Relaxed structures: I4/mmm MoSi2(101) on Fm-3m Co(111)

3 cells of MoSi2(101) on 8 of Co(111), with [13-1] along [2-31]; the film is strained by +3.2% and +1.6% in the plane and −1.0% along its normal. The learned potential PET-MAD placed the film on the substrate, for up to three pairs of terminations. DFT then relaxed up to 6 Å on each side of the interface, with the rest of the substrate held and the rest of the film rigid, and the same atoms of each slab alone.

The interface (48 Co, 12 Mo and 24 Si atoms), relaxed in r2SCAN+rVV10:
84
Lattice="-1.2382 6.4341 0 -6.1912 -2.1447 0 0 0 35.84" pbc="T T F"
Co -4.953 -1.43 6.875
Co -6.191 0.715 6.875
Co -3.715 0.715 6.875
Co -1.238 0.715 6.875
Co -4.953 2.86 6.875
Co -2.477 2.86 6.875
Co -3.715 5.004 6.875
Co -1.238 5.004 6.875
Co -6.191 -0.715 8.897
Co -3.715 -0.715 8.897
Co -4.953 1.43 8.897
Co -2.477 1.43 8.897
Co -6.191 3.575 8.897
Co -3.715 3.575 8.897
Co -1.238 3.575 8.897
Co -2.477 5.719 8.897
Co -4.953 0 10.919
Co -2.477 0 10.919
Co 0 0 10.919
Co -6.191 2.145 10.919
Co -3.715 2.145 10.919
Co -1.238 2.145 10.919
Co -4.953 4.289 10.919
Co -2.477 4.289 10.919
Co -4.955 -1.429 12.918
Co -6.193 0.722 12.926
Co -3.714 0.715 12.926
Co -1.245 0.712 12.927
Co -4.948 2.866 12.933
Co -2.483 2.863 12.939
Co -3.718 4.998 12.934
Co -1.238 5.004 12.927
Co -6.192 -0.715 14.913
Co -4.949 1.44 14.937
Co -2.484 5.711 14.943
Co -3.717 -0.717 14.951
Co -2.493 1.452 14.972
Co -6.191 3.577 14.951
Co -3.725 3.582 15.013
Co -1.266 3.579 14.974
Co -4.985 0.025 16.883
Co -2.465 0.024 16.893
Co -0.038 0.014 16.885
Co -6.201 2.118 16.889
Co -1.167 2.104 16.923
Co -3.755 2.166 17.043
Co -4.999 4.313 16.97
Co -2.514 4.314 17.059
Si -3.719 -0.33 18.742
Si -6.554 3.347 18.743
Si -2.127 2.622 18.81
Mo -1.313 0.258 19.506
Mo -5.861 0.965 19.503
Mo -4.192 3.821 19.579
Si -5.142 -1.348 20.524
Si -3.502 1.48 20.515
Si -1.82 4.391 20.513
Si -2.684 -0.856 21.444
Si -1.045 2.004 21.439
Si -5.581 2.708 21.444
Mo -4.845 0.383 22.434
Mo -3.186 3.24 22.445
Mo -1.541 6.104 22.434
Si -2.439 0.904 23.42
Si -0.79 3.76 23.42
Si -5.328 4.476 23.422
Si -6.19 -0.744 24.38
Si -4.539 2.116 24.38
Si -2.888 4.975 24.38
Mo -3.792 -0.225 25.341
Mo -2.141 2.634 25.341
Mo -6.681 3.349 25.341
Si -1.395 0.299 26.361
Si -5.935 1.014 26.361
Si -4.284 3.874 26.361
Si -5.145 -1.346 27.311
Si -3.494 1.513 27.311
Si -1.843 4.373 27.311
Mo -2.786 -0.805 28.212
Mo -1.135 2.054 28.212
Mo -5.675 2.769 28.212
Si -4.955 0.446 29.016
Si -3.304 3.306 29.016
Si -1.653 6.165 29.016

The strained slab of I4/mmm MoSi2(101) alone (12 Mo and 24 Si atoms), relaxed in r2SCAN+rVV10:
36
Lattice="-1.2382 6.4341 0 -6.1912 -2.1447 0 0 0 24" pbc="T T F"
Si -3.647 -0.309 6.842
Si -1.996 2.551 6.842
Si -6.536 3.266 6.842
Mo -1.293 0.239 7.693
Mo -5.834 0.954 7.693
Mo -4.183 3.813 7.693
Si -5.119 -1.365 8.582
Si -3.468 1.495 8.582
Si -1.817 4.354 8.582
Si -2.681 -0.866 9.532
Si -1.03 1.993 9.532
Si -5.571 2.708 9.532
Mo -4.818 0.367 10.559
Mo -3.167 3.227 10.559
Mo -1.516 6.087 10.559
Si -2.422 0.89 11.508
Si -0.771 3.75 11.508
Si -5.311 4.465 11.508
Si -6.175 -0.754 12.477
Si -4.524 2.105 12.477
Si -2.873 4.965 12.477
Mo -3.776 -0.236 13.438
Mo -2.126 2.624 13.438
Mo -6.666 3.339 13.438
Si -1.38 0.289 14.458
Si -5.92 1.004 14.458
Si -4.269 3.864 14.458
Si -5.129 -1.357 15.408
Si -3.478 1.503 15.408
Si -1.827 4.362 15.408
Mo -2.77 -0.816 16.308
Mo -1.119 2.044 16.308
Mo -5.659 2.759 16.308
Si -4.939 0.436 17.113
Si -3.288 3.295 17.113
Si -1.637 6.155 17.113
